Relaxed structures: Im-3m Na(110) on P6/mmm NbB2(0001)

6 cells of Na(110) on 9 of NbB2(0001), with [001] along [5-4-10]; the film is strained by +3.4% and −2.5% in the plane and +0.7% along its normal. The learned potential PET-MAD placed the film on the substrate, for up to three pairs of terminations. DFT then relaxed up to 6 Å on each side of the interface, with the rest of the substrate held and the rest of the film rigid, and the same atoms of each slab alone.

The interface (B72Na24Nb36), relaxed in r2SCAN+rVV10:
132
Lattice="-1.5491 8.0495 0 -9.2947 0 0 0 0 35.84" pbc="T T F"
Nb -9.292 0.001 6.603
Nb -6.194 0.001 6.603
Nb -3.096 0.001 6.603
Nb -7.743 2.684 6.603
Nb -4.645 2.684 6.603
Nb -1.547 2.684 6.603
Nb -9.292 5.367 6.603
Nb -6.194 5.367 6.603
Nb -3.096 5.367 6.603
B -7.745 0.895 8.096
B -4.647 0.895 8.096
B -1.549 0.895 8.096
B -9.294 1.788 8.097
B -6.196 1.788 8.097
B -3.098 1.788 8.097
B -9.294 3.578 8.096
B -6.196 3.578 8.096
B -3.098 3.578 8.096
B -7.745 4.471 8.097
B -4.647 4.471 8.097
B -1.549 4.471 8.097
B -7.745 6.261 8.096
B -4.647 6.261 8.096
B -1.549 6.261 8.096
B -9.294 7.154 8.097
B -6.196 7.154 8.097
B -3.098 7.154 8.097
Nb -9.293 0 9.823
Nb -6.195 0 9.823
Nb -3.097 0 9.823
Nb -7.744 2.683 9.823
Nb -4.646 2.683 9.823
Nb -1.548 2.683 9.823
Nb -9.293 5.367 9.823
Nb -6.195 5.367 9.823
Nb -3.097 5.367 9.823
B -7.746 0.894 11.461
B -4.647 0.894 11.461
B -1.549 0.894 11.461
B -9.295 1.789 11.461
B -6.197 1.789 11.461
B -3.098 1.789 11.461
B -9.295 3.578 11.461
B -6.197 3.578 11.461
B -3.098 3.578 11.461
B -7.746 4.472 11.461
B -4.647 4.472 11.461
B -1.549 4.472 11.461
B -7.746 6.261 11.461
B -4.647 6.261 11.461
B -1.549 6.261 11.461
B -9.295 7.155 11.461
B -6.197 7.155 11.461
B -3.098 7.155 11.461
Nb -6.196 0 13.121
Nb -3.098 0 13.121
Nb 0 0 13.121
Nb -7.746 2.683 13.121
Nb -4.647 2.683 13.121
Nb -1.549 2.683 13.121
Nb -9.295 5.366 13.121
Nb -6.197 5.366 13.121
Nb -3.098 5.366 13.121
B -7.75 0.895 14.791
B -4.649 0.895 14.786
B -1.547 0.896 14.789
B -9.293 1.788 14.793
B -6.198 1.788 14.788
B -3.094 1.789 14.786
B -9.297 3.579 14.793
B -6.201 3.577 14.786
B -3.097 3.579 14.788
B -7.747 4.47 14.789
B -4.645 4.471 14.786
B -1.545 4.472 14.791
B -7.751 6.26 14.79
B -4.648 6.262 14.785
B -1.549 6.263 14.791
B -9.295 7.153 14.791
B -6.196 7.154 14.785
B -3.093 7.156 14.79
Nb -9.293 0 16.427
Nb -6.2 0 16.412
Nb -3.095 0.001 16.409
Nb -7.749 2.682 16.421
Nb -4.647 2.683 16.408
Nb -1.546 2.685 16.421
Nb -9.297 5.366 16.427
Nb -6.2 5.366 16.409
Nb -3.095 5.367 16.412
B -7.731 0.895 18.118
B -4.638 0.891 18.065
B -1.564 0.891 18.091
B -9.294 1.793 18.118
B -6.176 1.792 18.088
B -3.111 1.788 18.068
B -9.296 3.572 18.118
B -6.185 3.579 18.068
B -3.118 3.575 18.088
B -7.732 4.476 18.091
B -4.658 4.475 18.066
B -1.563 4.472 18.118
B -7.731 6.26 18.097
B -4.659 6.259 18.06
B -1.563 6.257 18.115
B -9.282 7.159 18.115
B -6.184 7.157 18.06
B -3.113 7.158 18.097
Na -0.043 0.032 20.165
Na -1.897 2.562 20.209
Na -7.4 2.804 20.209
Na -9.252 5.336 20.165
Na -3.591 5.421 20.236
Na -7.25 7.996 20.237
Na -2.608 0.003 23.274
Na -6.705 5.371 23.275
Na -9.305 2.688 23.427
Na -5.979 1.373 23.53
Na -3.343 3.992 23.528
Na -10.082 6.707 23.462
Na -8.937 0.67 26.465
Na -2.999 2.011 26.465
Na -6.355 3.353 26.465
Na -9.712 4.694 26.465
Na -3.774 6.036 26.465
Na -7.13 7.378 26.465
Na -2.611 0.003 29.44
Na -5.968 1.345 29.44
Na -9.324 2.686 29.44
Na -3.386 4.028 29.44
Na -6.742 5.369 29.44
Na -10.099 6.711 29.44

The strained slab of Im-3m Na(110) alone (Na24), relaxed in r2SCAN+rVV10:
24
Lattice="-1.5491 8.0495 0 -9.2947 0 0 0 0 22.4" pbc="T T F"
Na -8.933 0.672 6.532
Na -2.994 2.016 6.517
Na -6.352 3.356 6.53
Na -9.707 4.701 6.524
Na -3.771 6.038 6.525
Na -7.124 7.383 6.52
Na -2.605 0.007 9.65
Na -5.966 1.341 9.653
Na -9.317 2.69 9.654
Na -3.385 4.024 9.651
Na -6.736 5.375 9.653
Na -10.098 6.708 9.657
Na -8.941 0.674 12.659
Na -3.003 2.015 12.659
Na -6.359 3.357 12.659
Na -9.716 4.698 12.659
Na -3.777 6.04 12.659
Na -7.134 7.382 12.659
Na -2.615 0.007 15.634
Na -5.972 1.349 15.634
Na -9.328 2.69 15.634
Na -3.39 4.032 15.634
Na -6.746 5.373 15.634
Na -10.103 6.715 15.634

The interface (B72Na24Nb36), relaxed in r2SCAN+rVV10:
132
Lattice="-1.5491 8.0495 0 -9.2947 0 0 0 0 38.4" pbc="T T F"
B -7.747 0.89 7.563
B -4.649 0.89 7.563
B -1.551 0.89 7.563
B -9.296 1.786 7.563
B -6.197 1.786 7.563
B -3.099 1.786 7.563
B -9.296 3.573 7.563
B -6.198 3.573 7.563
B -3.1 3.573 7.563
B -7.746 4.469 7.563
B -4.648 4.469 7.563
B -1.55 4.469 7.563
B -7.747 6.256 7.563
B -4.649 6.256 7.563
B -1.551 6.256 7.563
B -9.296 7.152 7.563
B -6.197 7.152 7.563
B -3.099 7.152 7.563
Nb -7.747 2.68 9.195
Nb -4.649 2.68 9.195
Nb -1.55 2.68 9.195
Nb -9.296 5.363 9.195
Nb -6.198 5.363 9.195
Nb -3.1 5.363 9.195
Nb -7.747 8.046 9.195
Nb -4.649 8.046 9.195
Nb -1.55 8.046 9.195
B -7.747 0.893 10.867
B -4.648 0.893 10.867
B -1.55 0.893 10.867
B -9.295 1.787 10.867
B -6.197 1.787 10.867
B -3.099 1.787 10.867
B -9.296 3.576 10.867
B -6.197 3.576 10.867
B -3.099 3.576 10.867
B -7.746 4.47 10.867
B -4.648 4.47 10.867
B -1.549 4.47 10.867
B -7.747 6.259 10.867
B -4.648 6.259 10.867
B -1.55 6.259 10.867
B -9.295 7.153 10.867
B -6.197 7.153 10.867
B -3.099 7.153 10.867
Nb -6.196 0 12.525
Nb -3.098 0 12.525
Nb 0 0 12.525
Nb -7.746 2.683 12.525
Nb -4.647 2.683 12.525
Nb -1.549 2.683 12.525
Nb -9.295 5.366 12.525
Nb -6.197 5.366 12.525
Nb -3.098 5.366 12.525
B -7.746 0.894 14.185
B -4.647 0.894 14.185
B -1.549 0.894 14.185
B -9.295 1.789 14.185
B -6.197 1.789 14.185
B -3.098 1.789 14.185
B -9.295 3.578 14.185
B -6.197 3.578 14.185
B -3.098 3.578 14.185
B -7.746 4.472 14.185
B -4.647 4.472 14.185
B -1.549 4.472 14.185
B -7.746 6.261 14.185
B -4.647 6.261 14.185
B -1.549 6.261 14.185
B -9.295 7.155 14.185
B -6.197 7.155 14.185
B -3.098 7.155 14.185
Nb -6.195 0.001 15.849
Nb 0 0.001 15.843
Nb -7.745 2.685 15.846
Nb -4.649 2.682 15.848
Nb -1.55 2.683 15.847
Nb -9.292 5.367 15.847
Nb -6.197 5.366 15.849
Nb -3.099 5.365 15.844
Nb -4.651 8.049 15.848
B -7.742 0.897 17.518
B -4.646 0.89 17.529
B -1.554 0.891 17.514
B -9.3 1.794 17.511
B -6.198 1.795 17.529
B -3.104 1.786 17.525
B -9.293 3.58 17.521
B -6.195 3.573 17.529
B -3.095 3.571 17.516
B -7.747 4.477 17.524
B -4.65 4.471 17.524
B -1.546 4.472 17.515
B -7.739 6.262 17.53
B -4.648 6.252 17.523
B -1.542 6.259 17.509
B -9.293 7.162 17.518
B -6.203 7.156 17.531
B -3.106 7.154 17.511
Nb -6.204 0.018 19.036
Nb -0.013 0.002 18.988
Nb -7.765 2.685 19.024
Nb -4.636 2.687 19.035
Nb -1.551 2.678 19.022
Nb -9.291 5.383 19.025
Nb -6.194 5.352 19.038
Nb -3.077 5.362 19.001
Nb -4.648 8.03 19.027
Na -2.987 1.411 21.866
Na -6.337 2.674 21.871
Na -9.761 3.995 21.859
Na -3.943 5.396 21.909
Na -7.159 6.667 21.87
Na -10.381 8.023 21.944
Na -6.082 0.645 24.99
Na -9.442 1.994 24.998
Na -3.509 3.342 24.999
Na -6.867 4.674 24.991
Na -10.222 6.004 25.011
Na -4.279 7.373 25.003
Na -3.129 1.32 28.054
Na -6.486 2.661 28.054
Na -9.842 4.003 28.054
Na -3.904 5.344 28.054
Na -7.26 6.686 28.054
Na -10.617 8.027 28.054
Na -6.098 0.653 31.029
Na -9.455 1.994 31.029
Na -3.517 3.336 31.029
Na -6.873 4.678 31.029
Na -10.229 6.019 31.029
Na -4.291 7.361 31.029
